Relaxed structures: P63/mmc InSe(0001) on Ibam SiS2(100)

7 cells of InSe(0001) on 2 of SiS2(100), with [1-540] along [01-1]; the film is strained by +3.7% and +2.9% in the plane and −2.2% along its normal. The learned potential PET-MAD placed the film on the substrate, for up to three pairs of terminations. DFT then relaxed up to 6 Å on each side of the interface, with the rest of the substrate held and the rest of the film rigid, and the same atoms of each slab alone.

The strained slab of P63/mmc InSe(0001) alone (42 In and 42 Se atoms), relaxed in r2SCAN+rVV10:
84
Lattice="5.5245 9.4937 0 -5.5245 9.4937 0 0 0 35.84" pbc="T T F"
Se -0.97 2.057 7.06
Se -0.181 6.128 7.059
Se 3.764 7.482 7.06
Se -3.336 8.838 7.059
Se 0.609 10.195 7.059
Se -2.549 12.907 7.059
Se 1.397 14.264 7.059
In 0.613 3.863 8.254
In -2.543 6.574 8.254
In 1.401 7.932 8.255
In 5.349 9.287 8.254
In -1.754 10.643 8.254
In 2.192 12 8.255
In -0.966 14.712 8.255
In 0.606 3.864 11.053
In -2.551 6.577 11.054
In 1.395 7.933 11.054
In 5.341 9.289 11.054
In -1.761 10.645 11.054
In 2.185 12.001 11.054
In -0.973 14.714 11.054
Se -0.977 2.059 12.242
Se -0.188 6.128 12.242
Se 3.758 7.484 12.242
Se -3.345 8.84 12.242
Se 0.602 10.196 12.242
Se -2.555 12.909 12.242
Se 1.391 14.265 12.242
Se 0.609 3.864 15.33
Se -2.548 6.576 15.33
Se 1.398 7.932 15.33
Se 5.344 9.289 15.33
Se -1.759 10.645 15.33
Se 2.187 12.001 15.33
Se -0.969 14.713 15.33
In -0.974 2.058 16.523
In -0.185 6.126 16.523
In 3.761 7.483 16.523
In -3.342 8.839 16.523
In 0.604 10.195 16.523
In -2.553 12.908 16.523
In 1.394 14.264 16.523
In -0.977 2.061 19.322
In -0.187 6.13 19.322
In 3.759 7.486 19.322
In -3.344 8.842 19.322
In 0.602 10.198 19.322
In -2.555 12.911 19.322
In 1.391 14.267 19.322
Se 0.607 3.865 20.516
Se -2.55 6.577 20.516
Se 1.396 7.934 20.516
Se 5.342 9.29 20.516
Se -1.761 10.646 20.516
Se 2.185 12.002 20.516
Se -0.972 14.715 20.516
Se -0.977 2.06 23.604
Se -0.188 6.129 23.604
Se 3.758 7.485 23.604
Se -3.345 8.842 23.604
Se 0.601 10.198 23.604
Se -2.556 12.91 23.604
Se 1.39 14.267 23.604
In 0.606 3.866 24.796
In -2.551 6.579 24.796
In 1.395 7.935 24.796
In 5.341 9.291 24.796
In -1.762 10.648 24.796
In 2.184 12.004 24.796
In -0.973 14.716 24.796
In 0.608 3.857 27.589
In -2.549 6.57 27.589
In 1.397 7.926 27.589
In 5.343 9.282 27.589
In -1.76 10.639 27.589
In 2.187 11.995 27.589
In -0.97 14.707 27.589
Se -0.976 2.058 28.781
Se -0.186 6.126 28.781
Se 3.76 7.482 28.781
Se -3.343 8.839 28.781
Se 0.603 10.195 28.781
Se -2.554 12.908 28.781
Se 1.392 14.264 28.781
